Relaxed structures from a DFT study of the etch step (*O)SiF3 + CF2(g) → SiF3-CF2-*O (CF2 inserting into the Si-O back bond; once the site has reacted with 1 HF) on α-quartz SiO2(0001) with 9.7 geminal silanols per nm²

They can include metastable forms and reference structures, such as a clean host or a free molecule. Learned potentials proposed many of the starting structures, and made any amorphous part.

A slab (CF5H27O82Si35), relaxed in r2SCAN+rVV10 with the first 56 atoms held:
150
Lattice="12.8783 0 0 -6.4392 11.153 0 0 0 25" pbc="T T F"
O 4.898 0.035 6
H 0.004 0.703 6.009
O 0.299 1.628 6
H 8.283 2.296 6.009
O 8.578 3.221 6
H 3.683 3.89 6.009
O 3.978 4.815 6
H -0.916 5.483 6.009
O -0.621 6.408 6
H 7.363 7.076 6.009
O 7.658 8.001 6
H 2.764 8.669 6.009
O 3.058 9.595 6
H -1.836 10.263 6.009
H 6.634 0.006 6.192
H 2.035 1.599 6.192
H 10.314 3.192 6.192
H 5.714 4.786 6.192
H 1.115 6.379 6.192
H -3.484 7.972 6.192
H 4.794 9.565 6.192
O 7.541 0.274 6.441
O 2.942 1.867 6.441
O -1.658 3.46 6.441
O 6.621 5.053 6.441
O 2.022 6.647 6.441
O -2.578 8.24 6.441
O 5.701 9.833 6.441
Si 4.106 0.968 7.098
Si -0.493 2.562 7.098
Si 7.786 4.155 7.098
Si 3.187 5.748 7.098
Si -1.413 7.341 7.098
Si 6.866 8.935 7.098
Si 2.267 10.528 7.098
O 9.677 0.513 7.697
O 5.077 2.107 7.697
O 0.478 3.7 7.697
O 8.757 5.293 7.697
O 4.157 6.887 7.697
O -0.442 8.48 7.697
O -5.042 10.073 7.697
O -0.869 1.538 8.291
O 7.41 3.131 8.291
O 2.81 4.724 8.291
O -1.789 6.317 8.291
O 6.49 7.911 8.291
O 1.891 9.504 8.291
O -2.709 11.097 8.291
Si 10.744 0.739 8.89
Si 6.144 2.333 8.89
Si 1.545 3.926 8.89
Si -3.054 5.519 8.89
Si 5.225 7.113 8.89
Si 0.625 8.706 8.89
Si -3.974 10.299 8.89
O 6.632 0.914 9.477
O 2.05 2.522 9.507
O 10.309 4.105 9.485
O 5.698 5.693 9.483
O 1.087 7.296 9.52
O -3.49 8.885 9.482
O 4.797 10.471 9.467
O 10.037 1.566 10.077
O 5.478 3.161 10.104
O 0.853 4.764 10.086
O 9.141 6.38 10.095
O 4.512 7.935 10.078
O -0.072 9.545 10.084
O -4.645 11.14 10.094
Si 1.749 1.478 10.704
Si 9.986 3.06 10.676
Si 5.421 4.66 10.694
Si 0.827 6.245 10.724
Si -3.736 7.876 10.72
Si 4.452 9.434 10.656
Si -0.123 11.038 10.682
O 4.852 0.131 11.313
O 0.268 1.695 11.312
O 8.517 3.299 11.289
O 3.958 4.834 11.349
O 2.976 9.689 11.251
O -0.603 6.445 11.446
O 7.743 8.205 11.465
O -1.787 3.249 11.837
O 6.548 4.923 11.823
O 1.974 6.45 11.846
O -2.563 8.101 11.803
O 5.536 9.624 11.829
O 7.408 0.095 11.857
O 2.839 1.675 11.891
Si -0.461 2.586 12.45
Si 7.853 4.213 12.449
Si 2.317 10.58 12.428
Si 4.152 0.965 12.504
Si 3.255 5.725 12.501
Si -1.334 7.379 12.547
Si 6.86 9.033 12.53
O 9.795 0.552 12.922
O 0.561 3.716 12.958
O 8.943 5.276 12.973
O 4.315 6.802 13.042
O 5.19 2.024 13.129
O -0.291 8.476 13.117
O -5.194 10.351 13.087
H -5.812 11.037 13.388
O -0.817 1.623 13.711
O 7.421 3.31 13.707
O 1.988 9.658 13.714
O -2.687 11.105 13.702
O 2.803 4.815 13.762
O -1.849 6.563 13.837
O 6.456 8.114 13.782
Si 10.753 0.786 14.215
Si 6.236 2.405 14.315
Si 1.494 4.012 14.25
Si -3.009 5.521 14.295
Si 5.257 7.173 14.31
Si 0.771 8.777 14.301
F -3.739 8.774 14.477
O -2.094 4.258 14.774
Si -3.554 10.305 14.761
O 4.977 10.62 14.831
O 7.029 1.166 14.987
O 2.057 2.668 14.962
O 6.044 5.935 14.983
O 1.488 7.489 14.957
H 10.369 3.439 15.11
H 1.052 6.625 15.135
H 4.552 9.785 15.101
H 6.704 0.258 15.166
H -0.346 4.787 15.208
H 5.659 5.071 15.231
H 8.955 1.563 15.282
O 9.919 1.71 15.275
H 1.434 2.037 15.333
O 0.618 4.962 15.255
H 3.375 7.802 15.325
O 5.47 3.33 15.416
H 8 6.137 15.355
O 4.324 8.019 15.354
O 0.064 9.742 15.42
O 8.951 6.026 15.513
F -4.754 11.054 15.466
H -0.831 9.569 15.737
H 4.889 2.861 16.049
F -2.556 10.223 16.029
C 4.125 1.587 17.413
F 2.903 1.373 17.775
F 4.86 0.851 18.181

A slab (CF5H27O82Si35), relaxed in r2SCAN+rVV10 with the first 56 atoms held:
150
Lattice="12.8783 0 0 -6.4392 11.153 0 0 0 25" pbc="T T F"
O 4.898 0.035 6
H 0.004 0.703 6.009
O 0.299 1.628 6
H 8.283 2.296 6.009
O 8.578 3.221 6
H 3.683 3.89 6.009
O 3.978 4.815 6
H -0.916 5.483 6.009
O -0.621 6.408 6
H 7.363 7.076 6.009
O 7.658 8.001 6
H 2.764 8.669 6.009
O 3.058 9.595 6
H -1.836 10.263 6.009
H 6.634 0.006 6.192
H 2.035 1.599 6.192
H 10.314 3.192 6.192
H 5.714 4.786 6.192
H 1.115 6.379 6.192
H -3.484 7.972 6.192
H 4.794 9.565 6.192
O 7.541 0.274 6.441
O 2.942 1.867 6.441
O -1.658 3.46 6.441
O 6.621 5.053 6.441
O 2.022 6.647 6.441
O -2.578 8.24 6.441
O 5.701 9.833 6.441
Si 4.106 0.968 7.098
Si -0.493 2.562 7.098
Si 7.786 4.155 7.098
Si 3.187 5.748 7.098
Si -1.413 7.341 7.098
Si 6.866 8.935 7.098
Si 2.267 10.528 7.098
O 9.677 0.513 7.697
O 5.077 2.107 7.697
O 0.478 3.7 7.697
O 8.757 5.293 7.697
O 4.157 6.887 7.697
O -0.442 8.48 7.697
O -5.042 10.073 7.697
O -0.869 1.538 8.291
O 7.41 3.131 8.291
O 2.81 4.724 8.291
O -1.789 6.317 8.291
O 6.49 7.911 8.291
O 1.891 9.504 8.291
O -2.709 11.097 8.291
Si 10.744 0.739 8.89
Si 6.144 2.333 8.89
Si 1.545 3.926 8.89
Si -3.054 5.519 8.89
Si 5.225 7.113 8.89
Si 0.625 8.706 8.89
Si -3.974 10.299 8.89
O 6.608 0.909 9.491
O 2.023 2.504 9.486
O 10.286 4.106 9.495
O 5.698 5.692 9.476
O 1.084 7.279 9.482
O -3.475 8.881 9.453
O 4.809 10.482 9.495
O 10.059 1.574 10.088
O 5.479 3.163 10.101
O 0.886 4.753 10.105
O 9.13 6.391 10.091
O 4.544 7.944 10.093
O -0.063 9.526 10.09
O -4.653 11.122 10.105
Si 1.744 1.471 10.699
Si 10.011 3.064 10.699
Si 5.436 4.659 10.689
Si 0.862 6.249 10.704
Si -3.678 7.891 10.708
Si 4.5 9.439 10.69
Si -0.151 11.019 10.687
O 4.814 0.046 11.303
O 0.269 1.676 11.332
O 3.029 9.682 11.304
O 8.551 3.254 11.359
O 3.984 4.842 11.366
O -0.543 6.398 11.467
O 7.864 8.317 11.527
O -2.45 8.078 11.717
O 7.396 0.065 11.85
O 2.859 1.68 11.848
O -1.723 3.308 11.815
O 6.58 4.922 11.799
O 2.032 6.516 11.785
O 5.611 9.613 11.856
Si 2.309 10.58 12.439
Si 4.09 0.857 12.509
Si -0.435 2.593 12.462
Si 7.842 4.183 12.478
Si 3.286 5.788 12.471
Si -1.281 7.357 12.537
Si 6.915 9.03 12.601
O 9.756 0.592 12.913
O 0.656 3.644 13.01
O 8.925 5.243 13.016
O 4.355 6.855 13.012
O 5.194 1.876 13.105
O -0.242 8.445 13.12
O -5.343 10.366 13.435
O -0.906 1.725 13.739
O 7.322 3.33 13.742
O 1.992 9.686 13.748
O -2.869 11.045 13.66
O 2.809 4.958 13.769
O -1.814 6.512 13.802
O 6.521 8.021 13.788
H -6.126 10.719 13.922
F -3.576 8.712 14.072
Si 10.7 0.841 14.208
Si 6.145 2.372 14.312
Si 1.609 4.004 14.261
Si -3.034 5.582 14.314
Si 5.248 7.189 14.314
Si 0.761 8.813 14.331
Si -3.786 10.193 14.745
O 5.009 10.668 14.752
O 2.386 2.704 14.893
H 3.346 2.865 15.047
O -2.271 4.316 14.974
O 1.509 7.542 15.012
O 6.988 1.212 15.063
O 5.848 5.86 15.05
H 4.602 9.834 15.06
H 6.681 0.297 15.241
H 10.191 3.461 15.194
H 1.081 6.695 15.229
H 8.867 1.513 15.303
O 9.832 1.673 15.307
O 5.157 3.196 15.322
H -0.253 4.649 15.325
O 0.705 4.821 15.346
H 6.8 5.905 15.252
H -4.105 7.258 15.275
H 3.383 7.884 15.323
O 4.337 8.091 15.321
H 5.306 4.162 15.352
O 8.878 6.305 15.412
O 0 9.766 15.407
H -0.959 9.693 15.573
C 1.956 0.665 15.81
F -4.939 9.601 15.801
F 0.721 0.992 15.911
F -2.582 10.045 15.869
F 2.572 1.009 16.878

A slab (CF5H27O82Si35), relaxed in r2SCAN+rVV10 with the first 56 atoms held:
150
Lattice="12.8783 0 0 -6.4392 11.153 0 0 0 25" pbc="T T F"
O 4.898 0.035 6
H 0.004 0.703 6.009
O 0.299 1.628 6
H 8.283 2.296 6.009
O 8.578 3.221 6
H 3.683 3.89 6.009
O 3.978 4.815 6
H -0.916 5.483 6.009
O -0.621 6.408 6
H 7.363 7.076 6.009
O 7.658 8.001 6
H 2.764 8.669 6.009
O 3.058 9.595 6
H -1.836 10.263 6.009
H 6.634 0.006 6.192
H 2.035 1.599 6.192
H 10.314 3.192 6.192
H 5.714 4.786 6.192
H 1.115 6.379 6.192
H -3.484 7.972 6.192
H 4.794 9.565 6.192
O 7.541 0.274 6.441
O 2.942 1.867 6.441
O -1.658 3.46 6.441
O 6.621 5.053 6.441
O 2.022 6.647 6.441
O -2.578 8.24 6.441
O 5.701 9.833 6.441
Si 4.106 0.968 7.098
Si -0.493 2.562 7.098
Si 7.786 4.155 7.098
Si 3.187 5.748 7.098
Si -1.413 7.341 7.098
Si 6.866 8.935 7.098
Si 2.267 10.528 7.098
O 9.677 0.513 7.697
O 5.077 2.107 7.697
O 0.478 3.7 7.697
O 8.757 5.293 7.697
O 4.157 6.887 7.697
O -0.442 8.48 7.697
O -5.042 10.073 7.697
O -0.869 1.538 8.291
O 7.41 3.131 8.291
O 2.81 4.724 8.291
O -1.789 6.317 8.291
O 6.49 7.911 8.291
O 1.891 9.504 8.291
O -2.709 11.097 8.291
Si 10.744 0.739 8.89
Si 6.144 2.333 8.89
Si 1.545 3.926 8.89
Si -3.054 5.519 8.89
Si 5.225 7.113 8.89
Si 0.625 8.706 8.89
Si -3.974 10.299 8.89
O 6.614 0.912 9.492
O 2.048 2.519 9.501
O 10.296 4.109 9.505
O 5.714 5.697 9.479
O 1.08 7.283 9.489
O -3.484 8.888 9.486
O 4.8 10.471 9.467
O 10.056 1.573 10.088
O 5.476 3.167 10.098
O 0.859 4.76 10.094
O 9.139 6.384 10.092
O 4.505 7.935 10.072
O -0.066 9.535 10.091
O -4.652 11.138 10.089
Si 1.744 1.474 10.697
Si 10.013 3.062 10.706
Si 5.437 4.665 10.689
Si 0.826 6.251 10.706
Si -3.74 7.878 10.721
Si 4.452 9.433 10.656
Si -0.132 11.026 10.69
O 2.971 9.699 11.237
O 4.837 0.081 11.327
O 0.27 1.695 11.31
O 3.975 4.864 11.342
O 8.551 3.271 11.358
O -0.596 6.451 11.44
O 7.739 8.209 11.461
O -1.737 3.274 11.844
O 6.572 4.915 11.813
O 1.984 6.498 11.805
O -2.568 8.092 11.81
O 5.525 9.609 11.839
O 7.396 0.087 11.867
O 2.844 1.671 11.875
Si 2.315 10.576 12.424
Si 4.151 0.966 12.489
Si -0.43 2.575 12.473
Si 7.857 4.208 12.482
Si 3.276 5.799 12.459
Si -1.332 7.377 12.545
Si 6.87 9.051 12.532
O 9.779 0.555 12.928
O 5.217 2.052 13.03
O 0.64 3.65 13.009
O 8.943 5.27 13.014
O 4.339 6.891 12.968
O -0.294 8.479 13.12
O -5.177 10.362 13.058
H -5.769 11.021 13.456
O -0.828 1.609 13.708
O 2.829 4.938 13.75
O 1.997 9.639 13.703
O 3.782 0.044 13.769
O 7.372 3.346 13.758
O -1.824 6.547 13.834
O 6.487 8.128 13.798
Si 10.749 0.782 14.217
Si 6.197 2.379 14.281
Si 1.592 4.027 14.263
Si -2.979 5.513 14.314
Si 5.257 7.199 14.272
Si 0.782 8.763 14.294
F -3.578 8.837 14.541
O -2.07 4.251 14.797
O 4.955 10.608 14.833
O 6.003 5.907 14.908
Si -3.456 10.367 14.862
O 7.006 1.159 14.965
O 2.261 2.734 14.973
O 1.486 7.471 14.954
H 6.696 0.244 15.146
H 3.217 2.834 15.104
H 10.395 3.427 15.124
H 1.062 6.599 15.123
H 4.519 9.782 15.105
H -0.282 4.729 15.23
H 5.545 5.105 15.202
H 8.949 1.573 15.263
O 9.913 1.711 15.274
O 0.674 4.931 15.273
H 3.367 7.776 15.304
O 4.316 7.998 15.342
O 5.251 3.148 15.386
H 8.056 6.19 15.364
O 0.099 9.738 15.422
O 8.995 6.038 15.54
F -4.731 10.999 15.509
H -0.762 9.533 15.803
F -2.455 10.35 16.122
H 5.223 2.708 16.266
C 4.905 1.415 17.714
F 5.752 0.517 18.098
F 3.826 1.211 18.388

A slab (CF5H27O82Si35), relaxed in r2SCAN+rVV10 with the first 56 atoms held:
150
Lattice="12.8783 0 0 -6.4392 11.153 0 0 0 25" pbc="T T F"
O 4.898 0.035 6
H 0.004 0.703 6.009
O 0.299 1.628 6
H 8.283 2.296 6.009
O 8.578 3.221 6
H 3.683 3.89 6.009
O 3.978 4.815 6
H -0.916 5.483 6.009
O -0.621 6.408 6
H 7.363 7.076 6.009
O 7.658 8.001 6
H 2.764 8.669 6.009
O 3.058 9.595 6
H -1.836 10.263 6.009
H 6.634 0.006 6.192
H 2.035 1.599 6.192
H 10.314 3.192 6.192
H 5.714 4.786 6.192
H 1.115 6.379 6.192
H -3.484 7.972 6.192
H 4.794 9.565 6.192
O 7.541 0.274 6.441
O 2.942 1.867 6.441
O -1.658 3.46 6.441
O 6.621 5.053 6.441
O 2.022 6.647 6.441
O -2.578 8.24 6.441
O 5.701 9.833 6.441
Si 4.106 0.968 7.098
Si -0.493 2.562 7.098
Si 7.786 4.155 7.098
Si 3.187 5.748 7.098
Si -1.413 7.341 7.098
Si 6.866 8.935 7.098
Si 2.267 10.528 7.098
O 9.677 0.513 7.697
O 5.077 2.107 7.697
O 0.478 3.7 7.697
O 8.757 5.293 7.697
O 4.157 6.887 7.697
O -0.442 8.48 7.697
O -5.042 10.073 7.697
O -0.869 1.538 8.291
O 7.41 3.131 8.291
O 2.81 4.724 8.291
O -1.789 6.317 8.291
O 6.49 7.911 8.291
O 1.891 9.504 8.291
O -2.709 11.097 8.291
Si 10.744 0.739 8.89
Si 6.144 2.333 8.89
Si 1.545 3.926 8.89
Si -3.054 5.519 8.89
Si 5.225 7.113 8.89
Si 0.625 8.706 8.89
Si -3.974 10.299 8.89
O 6.621 0.911 9.484
O 2.045 2.524 9.519
O 10.295 4.106 9.5
O 5.708 5.694 9.475
O 1.088 7.291 9.504
O -3.483 8.888 9.483
O 4.799 10.468 9.461
O 10.054 1.571 10.088
O 5.479 3.165 10.101
O 0.857 4.767 10.09
O 9.14 6.384 10.093
O 4.503 7.931 10.073
O -0.068 9.537 10.088
O -4.656 11.14 10.085
Si 4.443 9.432 10.647
Si 1.741 1.47 10.709
Si 10.005 3.062 10.7
Si 5.438 4.664 10.689
Si 0.834 6.253 10.717
Si -3.739 7.879 10.719
Si -0.132 11.03 10.684
O 2.959 9.697 11.219
O 4.835 0.091 11.31
O 0.265 1.69 11.323
O 8.545 3.275 11.353
O 3.979 4.853 11.35
O -0.586 6.461 11.454
O 7.734 8.211 11.452
O -1.747 3.277 11.839
O 6.574 4.927 11.807
O 1.991 6.478 11.824
O -2.566 8.097 11.805
O 5.509 9.61 11.835
O 7.395 0.093 11.862
O 2.833 1.65 11.898
Si 2.313 10.575 12.411
Si 4.152 0.947 12.494
Si -0.439 2.588 12.47
Si 7.859 4.221 12.476
Si 3.279 5.771 12.48
Si 6.864 9.061 12.515
Si -1.329 7.392 12.551
O 9.798 0.542 12.907
O 5.204 2.035 13.047
O 0.629 3.671 12.994
O 8.95 5.285 12.994
O 4.34 6.853 13.011
O -5.185 10.38 13.016
O -0.301 8.501 13.132
H -5.772 11.041 13.414
O -0.841 1.643 13.727
O 2.005 9.644 13.693
O 7.376 3.37 13.757
O 2.83 4.88 13.756
O -1.828 6.566 13.84
O 6.479 8.157 13.791
O -2.629 11.14 13.754
Si 10.726 0.809 14.212
Si 6.171 2.438 14.287
Si 1.556 4.034 14.272
Si -2.993 5.536 14.307
Si 5.269 7.216 14.293
Si 0.782 8.789 14.302
F -3.635 8.791 14.458
O -2.083 4.272 14.793
Si -3.423 10.295 14.835
O 4.945 10.674 14.9
O 6.988 1.234 14.99
O 2.225 2.765 15.033
O 6.035 5.962 14.967
O 1.485 7.488 14.952
H 10.369 3.45 15.108
H 1.046 6.63 15.134
H 4.534 9.816 15.119
H 6.674 0.33 15.199
H 8.901 1.612 15.235
O 9.867 1.75 15.238
H -0.328 4.768 15.194
H 5.621 5.108 15.189
H 4.301 3.148 15.299
O 5.257 3.316 15.323
O 0.634 4.946 15.271
H 3.379 7.823 15.312
O 4.325 8.054 15.334
H 8.023 6.174 15.363
O 0.125 9.774 15.429
O 8.971 6.055 15.525
F -4.682 10.979 15.479
H 1.652 2.327 15.702
H -0.724 9.573 15.839
F -2.446 10.192 16.094
C 0.247 1.787 16.987
F -0.838 2.453 17.218
F 0.181 0.727 17.716

A slab (CF5H27O82Si35), relaxed in r2SCAN+rVV10 with the first 56 atoms held:
150
Lattice="12.8783 0 0 -6.4392 11.153 0 0 0 25" pbc="T T F"
O 4.898 0.035 6
H 0.004 0.703 6.009
O 0.299 1.628 6
H 8.283 2.296 6.009
O 8.578 3.221 6
H 3.683 3.89 6.009
O 3.978 4.815 6
H -0.916 5.483 6.009
O -0.621 6.408 6
H 7.363 7.076 6.009
O 7.658 8.001 6
H 2.764 8.669 6.009
O 3.058 9.595 6
H -1.836 10.263 6.009
H 6.634 0.006 6.192
H 2.035 1.599 6.192
H 10.314 3.192 6.192
H 5.714 4.786 6.192
H 1.115 6.379 6.192
H -3.484 7.972 6.192
H 4.794 9.565 6.192
O 7.541 0.274 6.441
O 2.942 1.867 6.441
O -1.658 3.46 6.441
O 6.621 5.053 6.441
O 2.022 6.647 6.441
O -2.578 8.24 6.441
O 5.701 9.833 6.441
Si 4.106 0.968 7.098
Si -0.493 2.562 7.098
Si 7.786 4.155 7.098
Si 3.187 5.748 7.098
Si -1.413 7.341 7.098
Si 6.866 8.935 7.098
Si 2.267 10.528 7.098
O 9.677 0.513 7.697
O 5.077 2.107 7.697
O 0.478 3.7 7.697
O 8.757 5.293 7.697
O 4.157 6.887 7.697
O -0.442 8.48 7.697
O -5.042 10.073 7.697
O -0.869 1.538 8.291
O 7.41 3.131 8.291
O 2.81 4.724 8.291
O -1.789 6.317 8.291
O 6.49 7.911 8.291
O 1.891 9.504 8.291
O -2.709 11.097 8.291
Si 10.744 0.739 8.89
Si 6.144 2.333 8.89
Si 1.545 3.926 8.89
Si -3.054 5.519 8.89
Si 5.225 7.113 8.89
Si 0.625 8.706 8.89
Si -3.974 10.299 8.89
O 6.614 0.907 9.478
O 2.055 2.529 9.532
O 10.31 4.114 9.51
O 5.703 5.695 9.484
O 1.076 7.278 9.47
O -3.484 8.889 9.483
O 4.786 10.462 9.454
O 10.079 1.578 10.097
O 5.48 3.16 10.106
O 0.872 4.764 10.1
O 9.128 6.379 10.085
O 4.477 7.927 10.058
O -0.055 9.536 10.1
O -4.649 11.147 10.084
Si 4.424 9.425 10.639
Si 1.751 1.47 10.721
Si 10.04 3.068 10.714
Si 5.441 4.661 10.696
Si 0.855 6.26 10.7
Si -3.74 7.873 10.715
Si -0.12 11.033 10.688
O 2.946 9.703 11.225
O 4.856 0.1 11.339
O 0.282 1.709 11.339
O 8.577 3.271 11.366
O 3.99 4.844 11.379
O 7.734 8.199 11.447
O -0.547 6.444 11.469
O 6.589 4.913 11.802
O 2.04 6.543 11.76
O -2.536 8.064 11.769
O 5.491 9.584 11.819
O 7.408 0.125 11.857
O 2.84 1.638 11.923
O -1.709 3.292 11.855
Si 2.318 10.597 12.415
Si 4.16 0.944 12.518
Si -0.414 2.586 12.504
Si 7.869 4.208 12.478
Si 3.304 5.837 12.455
Si -1.311 7.377 12.546
Si 6.861 9.073 12.495
O 9.809 0.552 12.916
O 8.947 5.279 13.01
O 4.395 6.896 12.964
O -5.196 10.388 12.951
O 5.167 2.026 13.144
O 0.681 3.628 13.07
O -0.301 8.495 13.139
H -5.734 11.014 13.452
O -0.831 1.639 13.747
O 1.977 9.683 13.701
O -2.607 10.999 13.714
O 7.384 3.351 13.753
O 2.792 5.05 13.768
O -1.802 6.529 13.83
O 6.485 8.199 13.8
Si 10.74 0.798 14.229
F -3.705 8.381 14.157
Si 6.175 2.462 14.342
Si 1.565 4.165 14.312
Si -2.981 5.519 14.307
Si 5.292 7.234 14.279
Si 0.762 8.824 14.316
O -2.089 4.253 14.806
O 6.078 5.979 14.933
O 4.952 10.644 14.881
C -3.126 10.957 14.936
F 2.114 0.516 15.026
O 1.452 7.551 15.024
O 6.99 1.262 15.057
H 10.373 3.424 15.124
H 4.532 9.797 15.118
O 2.39 3.071 15.184
H -0.376 4.834 15.175
H 5.664 5.129 15.181
H 1.009 6.683 15.167
H 6.629 0.386 15.295
H 8.919 1.593 15.27
O 9.884 1.736 15.26
O 0.575 5.059 15.252
H 3.376 7.795 15.306
O 4.322 8.024 15.331
H 4.34 3.245 15.376
O 5.302 3.398 15.358
H 8.029 6.109 15.369
O 0.058 9.809 15.422
O 8.989 6.082 15.526
Si -3.529 9.177 15.483
H 1.959 2.298 15.557
F 4.137 0.461 15.836
H -0.516 9.405 16.079
F -2.311 8.613 16.311
F -4.803 9.143 16.379

A slab (CF5H27O82Si35), relaxed in r2SCAN+rVV10 with the first 56 atoms held:
150
Lattice="12.8783 0 0 -6.4392 11.153 0 0 0 25" pbc="T T F"
O 4.898 0.035 6
H 0.004 0.703 6.009
O 0.299 1.628 6
H 8.283 2.296 6.009
O 8.578 3.221 6
H 3.683 3.89 6.009
O 3.978 4.815 6
H -0.916 5.483 6.009
O -0.621 6.408 6
H 7.363 7.076 6.009
O 7.658 8.001 6
H 2.764 8.669 6.009
O 3.058 9.595 6
H -1.836 10.263 6.009
H 6.634 0.006 6.192
H 2.035 1.599 6.192
H 10.314 3.192 6.192
H 5.714 4.786 6.192
H 1.115 6.379 6.192
H -3.484 7.972 6.192
H 4.794 9.565 6.192
O 7.541 0.274 6.441
O 2.942 1.867 6.441
O -1.658 3.46 6.441
O 6.621 5.053 6.441
O 2.022 6.647 6.441
O -2.578 8.24 6.441
O 5.701 9.833 6.441
Si 4.106 0.968 7.098
Si -0.493 2.562 7.098
Si 7.786 4.155 7.098
Si 3.187 5.748 7.098
Si -1.413 7.341 7.098
Si 6.866 8.935 7.098
Si 2.267 10.528 7.098
O 9.677 0.513 7.697
O 5.077 2.107 7.697
O 0.478 3.7 7.697
O 8.757 5.293 7.697
O 4.157 6.887 7.697
O -0.442 8.48 7.697
O -5.042 10.073 7.697
O -0.869 1.538 8.291
O 7.41 3.131 8.291
O 2.81 4.724 8.291
O -1.789 6.317 8.291
O 6.49 7.911 8.291
O 1.891 9.504 8.291
O -2.709 11.097 8.291
Si 10.744 0.739 8.89
Si 6.144 2.333 8.89
Si 1.545 3.926 8.89
Si -3.054 5.519 8.89
Si 5.225 7.113 8.89
Si 0.625 8.706 8.89
Si -3.974 10.299 8.89
O 4.79 10.459 9.438
O 6.611 0.908 9.482
O 2.053 2.536 9.544
O 10.308 4.108 9.5
O 5.701 5.692 9.48
O 1.081 7.283 9.474
O -3.508 8.884 9.496
O 1.797 0.003 10.078
O 10.079 1.574 10.1
O 5.478 3.16 10.108
O 0.861 4.772 10.092
O 9.134 6.36 10.091
O 4.493 7.932 10.067
O -0.056 9.539 10.101
Si 4.442 9.435 10.637
Si 1.746 1.473 10.73
Si 10.048 3.068 10.714
Si 5.441 4.664 10.695
Si 0.839 6.264 10.701
Si -3.779 7.85 10.711
Si -0.107 11.034 10.695
O 2.966 9.712 11.226
O 0.28 1.702 11.347
O 4.874 0.102 11.367
O 8.587 3.275 11.373
O 3.991 4.856 11.381
O -0.575 6.481 11.448
O 7.663 8.091 11.411
O -1.696 3.298 11.843
O 6.591 4.91 11.801
O 2.017 6.534 11.774
O -2.6 8.081 11.797
O 5.515 9.629 11.807
O 7.427 0.132 11.855
O 2.855 1.639 11.92
Si 2.336 10.601 12.418
Si 4.175 0.963 12.528
Si -0.412 2.581 12.513
Si 7.874 4.215 12.479
Si 3.299 5.845 12.457
Si -1.34 7.402 12.536
Si 6.871 9.06 12.456
O -5.122 10.357 12.806
O 9.819 0.549 12.94
H -4.177 10.209 12.905
O 0.691 3.64 13.042
O 8.946 5.291 13.014
O 4.387 6.916 12.956
O -0.331 8.529 13.118
O 5.17 2.023 13.189
O 1.972 9.666 13.684
O -2.652 10.988 13.708
O -0.858 1.698 13.783
O 7.385 3.366 13.759
O 2.801 5.057 13.775
O -1.814 6.56 13.829
O 6.475 8.246 13.794
Si 10.736 0.833 14.26
Si 1.565 4.164 14.296
Si -2.983 5.54 14.312
Si 5.287 7.268 14.267
F -3.706 8.445 14.264
Si 0.74 8.835 14.296
Si 6.185 2.488 14.373
O -2.088 4.284 14.821
O 6.085 6.016 14.917
O 1.395 7.56 15.03
O 4.896 10.696 14.981
C -3.105 10.985 14.98
F 2.107 0.468 15.071
O 6.996 1.297 15.104
H 10.376 3.441 15.112
H 0.965 6.681 15.148
H 4.487 9.831 15.149
O 2.376 3.048 15.155
H -0.379 4.821 15.167
O 0.572 5.056 15.235
H 5.669 5.171 15.177
H 6.647 0.409 15.312
H 8.903 1.641 15.286
O 9.863 1.806 15.251
H 3.364 7.802 15.294
O 4.307 8.039 15.323
H 4.346 3.274 15.391
O 5.306 3.436 15.372
H 8.025 6.146 15.361
O 0.04 9.84 15.393
H 1.925 2.27 15.493
O 8.984 6.11 15.526
Si -3.453 9.207 15.602
F 4.168 0.563 15.791
H -0.388 9.427 16.148
F -2.224 8.613 16.383
F -4.693 9.19 16.542
